Relaxed surfaces of TeCr2O6 (P42/mnm)

Miller indices refer to the conventional cell with roughly a = 4.5 Å, c = 9.0 Å. A slab's termination, or an adsorbate's site, needn't be the most stable one. Unless it was free, the lattice is the bulk crystal's, which may come from another functional.

A (210) slab (24 Cr, 72 O and 12 Te atoms), relaxed in r2SCAN+U with the first 48 atoms held:
108
Lattice="9.0291 0 0 0 10.1982 0 0 0 27.1282" pbc="T T F"
O 1.475 2.901 11.234
O 4.515 2.857 11.219
O 7.554 2.901 11.234
O 0 7.546 11.424
O 3.04 7.531 11.469
O 5.989 7.531 11.469
Te 0 4.079 11.627
Cr 3.025 4.079 11.627
Cr 6.004 4.079 11.627
O 0 0.612 11.83
O 3.04 0.627 11.785
O 5.989 0.627 11.785
O 1.475 5.257 12.019
O 4.515 5.302 12.034
O 7.554 5.257 12.019
Cr 1.49 7.139 12.647
Te 4.515 7.139 12.647
Cr 7.539 7.139 12.647
O 1.475 9.02 13.274
O 4.515 8.975 13.259
O 7.554 9.02 13.274
O 0 3.467 13.464
O 3.04 3.452 13.508
O 5.989 3.452 13.508
Te 0 0 13.666
Cr 3.025 0 13.666
Cr 6.004 0 13.666
O 3.04 6.746 13.825
O 5.989 6.746 13.825
O 0 6.731 13.869
O 1.475 1.178 14.059
O 4.515 1.223 14.074
O 7.554 1.178 14.059
Cr 1.49 3.059 14.686
Te 4.515 3.059 14.686
Cr 7.539 3.059 14.686
O 1.475 4.941 15.313
O 4.515 4.896 15.299
O 7.554 4.941 15.313
O 0 9.586 15.503
O 3.04 9.571 15.548
O 5.989 9.571 15.548
Te 0 6.119 15.706
Cr 3.025 6.119 15.706
Cr 6.004 6.119 15.706
O 0 2.652 15.909
O 3.04 2.667 15.864
O 5.989 2.667 15.864
O 1.44 0.928 7.017
O 4.511 1.011 7.014
O 7.586 0.953 7.001
O 3.046 5.513 7.398
O 6.017 5.486 7.384
O 8.906 5.589 7.535
Te 0.003 1.976 7.625
Cr 3.048 1.981 7.568
Cr 5.965 1.98 7.574
O 1.436 3.273 7.822
O 4.514 3.26 7.867
O 7.568 3.265 7.875
Te 4.523 5.105 8.477
Cr 7.556 5.106 8.474
Cr 1.515 5.116 8.554
O 4.53 7.027 9.118
O 1.568 6.965 9.213
O 7.421 6.952 9.233
O 3.029 1.427 9.425
O 5.994 1.432 9.429
O 9.026 1.386 9.419
Te 0.009 8.131 9.578
O 5.99 4.698 9.749
Cr 3.055 8.128 9.679
Cr 6.015 8.127 9.685
O 0 4.686 9.817
O 3.075 4.69 9.761
O 4.519 9.41 9.913
O 1.537 9.358 9.98
O 7.462 9.358 9.964
Cr 1.499 1.009 10.623
Te 4.512 1.037 10.6
Cr 7.521 1.023 10.63
O 1.469 7.283 16.105
O 4.517 7.307 16.062
O 7.545 7.3 16.095
Cr 1.52 9.162 16.739
Te 4.518 9.121 16.783
Cr 7.55 9.148 16.793
O 1.585 0.838 17.327
O 7.422 0.837 17.273
O 4.519 0.814 17.446
O 0.005 5.525 17.542
Cr 3.039 2.018 17.626
Cr 5.99 2.059 17.632
O 5.947 5.535 17.588
O 3.039 5.591 17.635
Te 9.001 1.95 17.778
O 8.886 8.859 17.834
O 3.061 8.74 17.904
O 6.001 8.74 17.896
O 1.652 3.272 18.183
O 7.379 3.27 18.193
O 4.51 3.177 18.308
Cr 7.521 5.064 18.731
Cr 1.518 4.942 18.781
Te 4.513 5.006 18.801
O 0.15 4.968 19.818
O 3.043 4.89 19.979
O 5.962 5.008 19.988

A (211) slab (24 Cr, 72 O and 12 Te atoms, net moment 2 μB), relaxed in r2SCAN+U:
108
Lattice="10.1156 0 0 4.1126 9.3322 0 0 0 27.1754" pbc="T T F"
O 7.405 2.547 6.989
O 6.16 7.753 7.167
O 8.94 6.64 7.769
O 6.555 5.206 7.871
Cr 7.412 3.647 8.123
Cr 4.58 8.092 8.189
O 11.635 5.316 8.544
Te 7.221 6.885 8.458
O 1.094 0.452 8.591
Te 10.117 2.193 8.598
O 9.208 3.981 8.652
O 12.906 8.326 8.801
O 4.103 4.172 9.129
O 7.816 8.694 9.148
O 1.734 2.743 9.239
Cr 9.827 5.751 9.261
Cr 2.724 0.989 9.415
O 5.493 7.153 9.485
O 6.747 3.049 9.769
Cr 2.339 4.577 9.846
O 4.505 1.596 9.911
O 10.486 7.513 9.867
O 8.038 6.091 10.071
Cr 9.46 9.165 10.062
O 9.482 1.814 10.364
Te 12.222 8.014 10.535
O 7.157 0.39 10.593
Te 4.992 3.381 10.578
O 2.989 6.272 10.587
O 10.726 4.839 10.808
O 2.096 0.632 11.158
O 5.669 5.072 11.242
Cr 7.732 2.16 11.268
Cr 4.778 6.809 11.272
O 3.797 8.537 11.325
O 3.28 3.62 11.428
O 8.821 8.804 11.799
Cr 10.4 0.975 11.942
O 8.398 3.923 11.882
Cr 7.435 5.661 11.885
O 5.948 2.496 12.034
O 6.503 7.398 12.029
O 11.562 7.634 12.363
O 11.017 2.752 12.555
Te 10.12 4.461 12.579
O 9.203 6.155 12.649
Te 7.102 9.115 12.657
O 8.663 1.299 12.778
O 4.119 6.421 13.095
O 3.614 1.519 13.211
Cr 2.687 3.263 13.268
O 11.822 4.989 13.314
Cr 9.842 7.922 13.28
O 1.269 0.123 13.434
O 6.788 5.245 13.746
O 6.352 0.379 13.863
Cr 5.37 2.106 13.897
Cr 12.443 6.778 13.896
O 4.445 3.852 13.952
O 8.053 8.283 14.086
O 9.509 4.07 14.392
Te 5.068 5.583 14.522
O 13.083 8.546 14.518
Te 8.057 0.906 14.593
O 7.155 2.614 14.621
O 10.722 7.066 14.814
O 2.109 2.873 15.134
Cr 7.773 4.392 15.232
O 5.665 7.3 15.151
O 9.778 1.446 15.289
Cr 4.728 9.035 15.295
O 3.35 5.894 15.375
O 4.759 1.758 15.725
O 2.376 0.292 15.947
Cr 10.443 3.212 15.899
O 8.373 6.157 15.851
Cr 7.394 7.887 15.909
O 5.961 4.73 16.025
O 7.451 0.526 16.365
Te 3.057 1.99 16.596
O 11.022 4.984 16.58
Te 10.061 6.687 16.645
O 9.178 8.407 16.612
O 8.693 3.553 16.804
Cr 2.716 5.533 17.11
O 4.083 8.592 17.105
Cr 5.709 0.833 17.257
O 3.56 3.779 17.256
O 11.82 7.2 17.295
O 1.309 2.343 17.406
O 6.664 7.531 17.684
Cr 5.343 4.368 17.773
O 3.944 1.217 18.041
O 6.342 2.615 17.981
O 4.353 5.999 18.035
Cr 12.385 8.961 17.98
O 9.383 6.347 18.379
O 9.008 1.359 18.465
Te 8.077 3.172 18.569
O 6.98 4.901 18.605
Te 4.934 7.811 18.704
O 10.85 9.276 18.669
Cr 7.586 6.608 18.986
Cr 10.785 1.729 19.056
O 1.497 0.148 19.284
O 13.321 8.064 19.408
O 5.993 6.944 19.998
O 10.793 2.789 20.226
